Relaxed crystal structures

Y3Sn2Ge3 (Cmcm), relaxed in r2SCAN+rVV10:
{"group": "Cmcm", "cell": {"a": 4.259, "b": 43.824, "c": 3.998}, "sites": [["Y", "4c", 0, 0.0363, 0.25], ["Y", "4c", 0, 0.7223, 0.25], ["Y", "4c", 0, 0.3476, 0.25], ["Ge", "4c", 0, 0.481, 0.25], ["Ge", "4c", 0, 0.1698, 0.25], ["Ge", "4c", 0, 0.7904, 0.25], ["Sn", "4c", 0, 0.5926, 0.25], ["Sn", "4c", 0, 0.9036, 0.25]]}

Ca3Ge3H2 (Cmcm), relaxed in r2SCAN+rVV10:
{"group": "Cmcm", "cell": {"a": 4.281, "b": 35.695, "c": 3.962}, "sites": [["Ca", "4c", 0, 0.057, 0.25], ["Ca", "4c", 0, 0.7152, 0.25], ["Ca", "4c", 0, 0.3825, 0.25], ["Ge", "4c", 0, 0.4807, 0.25], ["Ge", "4c", 0, 0.1528, 0.25], ["Ge", "4c", 0, 0.8041, 0.25], ["H", "4c", 0, 0.5839, 0.25], ["H", "4c", 0, 0.912, 0.25]]}

Y3Ge3H2 (Cmcm), relaxed in r2SCAN+rVV10:
{"group": "Cmcm", "cell": {"a": 4.135, "b": 33.852, "c": 3.926}, "sites": [["Y", "4c", 0, 0.0508, 0.25], ["Y", "4c", 0, 0.7148, 0.25], ["Y", "4c", 0, 0.3814, 0.25], ["Ge", "4c", 0, 0.4773, 0.25], ["Ge", "4c", 0, 0.1488, 0.25], ["Ge", "4c", 0, 0.8025, 0.25], ["H", "4c", 0, 0.5827, 0.25], ["H", "4c", 0, 0.9123, 0.25]]}

Y2Ga3Ge3 (Amm2), relaxed in r2SCAN+rVV10:
{"group": "Amm2", "cell": {"a": 3.863, "b": 4.002, "c": 21.404}, "sites": [["Y", "2a", 0, 0, 0.417], ["Y", "2b", 0.5, 0, 0.5726], ["Ge", "2a", 0, 0, 0.0346], ["Ge", "2b", 0.5, 0, 0.953], ["Ge", "2a", 0, 0, 0.2837], ["Ga", "2a", 0, 0, 0.1643], ["Ga", "2b", 0.5, 0, 0.8268], ["Ga", "2b", 0.5, 0, 0.7088]]}

Ca3Sn2Ge3 (Cmcm), relaxed in r2SCAN+rVV10:
{"group": "Cmcm", "cell": {"a": 4.38, "b": 46.315, "c": 3.999}, "sites": [["Ca", "4c", 0, 0.0361, 0.25], ["Ca", "4c", 0, 0.7231, 0.25], ["Ca", "4c", 0, 0.3451, 0.25], ["Ge", "4c", 0, 0.4835, 0.25], ["Ge", "4c", 0, 0.1747, 0.25], ["Ge", "4c", 0, 0.7907, 0.25], ["Sn", "4c", 0, 0.5894, 0.25], ["Sn", "4c", 0, 0.8981, 0.25]]}

Lu3Sn2Ge3 (Cmcm), relaxed in r2SCAN+rVV10:
{"group": "Cmcm", "cell": {"a": 4.184, "b": 42.205, "c": 3.947}, "sites": [["Lu", "4c", 0, 0.0358, 0.25], ["Lu", "4c", 0, 0.7219, 0.25], ["Lu", "4c", 0, 0.3469, 0.25], ["Ge", "4c", 0, 0.4797, 0.25], ["Ge", "4c", 0, 0.168, 0.25], ["Ge", "4c", 0, 0.7896, 0.25], ["Sn", "4c", 0, 0.5927, 0.25], ["Sn", "4c", 0, 0.9036, 0.25]]}

La3Sn2Ge3 (Cmcm), relaxed in r2SCAN+rVV10:
{"group": "Cmcm", "cell": {"a": 4.434, "b": 47.748, "c": 4.084}, "sites": [["La", "4c", 0, 0.0373, 0.25], ["La", "4c", 0, 0.7236, 0.25], ["La", "4c", 0, 0.3484, 0.25], ["Ge", "4c", 0, 0.4837, 0.25], ["Ge", "4c", 0, 0.1731, 0.25], ["Ge", "4c", 0, 0.7932, 0.25], ["Sn", "4c", 0, 0.5914, 0.25], ["Sn", "4c", 0, 0.9018, 0.25]]}

Y3Pb2Ge3 (Cmcm), relaxed in r2SCAN+rVV10:
{"group": "Cmcm", "cell": {"a": 4.344, "b": 44.622, "c": 4}, "sites": [["Y", "4c", 0, 0.0349, 0.25], ["Y", "4c", 0, 0.7228, 0.25], ["Y", "4c", 0, 0.345, 0.25], ["Ge", "4c", 0, 0.4811, 0.25], ["Ge", "4c", 0, 0.1715, 0.25], ["Ge", "4c", 0, 0.7895, 0.25], ["Pb", "4c", 0, 0.5891, 0.25], ["Pb", "4c", 0, 0.8986, 0.25]]}
